Relaxed crystal structures

InN (P3m1), relaxed in r2SCAN:
{"group": "P3m1", "cell": {"a": 3.433, "c": 5.663}, "sites": [["In", "1a", 0, 0, 0], ["N", "1b", "1/3", "2/3", 0.1491], ["In", "1b", "1/3", "2/3", 0.5223], ["N", "1c", "2/3", "1/3", 0.6935]]}

Y2AsN (R-3m), relaxed in r2SCAN:
{"group": "R-3m", "cell": {"a": 3.74, "c": 19.009}, "sites": [["N", "3a", 0, 0, 0], ["As", "3b", 0, 0, 0.5], ["Y", "6c", 0, 0, 0.2624]]}

Y2MoRuB4 (Pmn21), relaxed in r2SCAN:
{"group": "Pmn2_1", "cell": {"a": 5.303, "b": 5.966, "c": 6.472}, "sites": [["Y", "2a", 0, 0.7621, 0.6605], ["Y", "2a", 0, 0.2686, 0.836], ["Mo", "2a", 0, 0.9267, 0.1836], ["Ru", "2a", 0, 0.4377, 0.3118], ["B", "4b", 0.1694, 0.123, 0.4656], ["B", "4b", 0.1707, 0.6194, 0.0337]]}

YRuBeB (Pna21), relaxed in r2SCAN:
{"group": "Pna2_1", "cell": {"a": 6.095, "b": 6.375, "c": 5.495}, "sites": [["Y", "4a", -0.0032, 0.6473, 0.25], ["Ru", "4a", 0.176, 0.1897, 0.2432], ["B", "4a", 0.3529, 0.4381, 0.0627], ["Be", "4a", 0.3773, 0.4552, 0.427]]}

Y2TcRuBeB3 (Pc), relaxed in r2SCAN:
{"group": "Pn", "cell": {"a": 5.371, "b": 6.019, "c": 6.415, "beta": 89.03}, "sites": [["Y", "2a", 0.25, 0.7513, 0.654], ["Y", "2a", 0.2528, 0.2612, 0.8436], ["Ru", "2a", 0.2487, 0.9278, 0.1871], ["Tc", "2a", 0.2483, 0.43, 0.3126], ["B", "2a", 0.0612, 0.1172, 0.449], ["Be", "2a", 0.4297, 0.1179, 0.4568], ["B", "2a", 0.0825, 0.608, 0.0459], ["B", "2a", 0.4229, 0.627, 0.037]]}

YOsBeB (Pna21), relaxed in r2SCAN:
{"group": "Pna2_1", "cell": {"a": 6.072, "b": 6.443, "c": 5.443}, "sites": [["Y", "4a", 1.0017, 0.6496, 0.25], ["Os", "4a", 0.1762, 0.1905, 0.2453], ["B", "4a", 0.3511, 0.4409, 0.0607], ["Be", "4a", 0.374, 0.4578, 0.43]]}
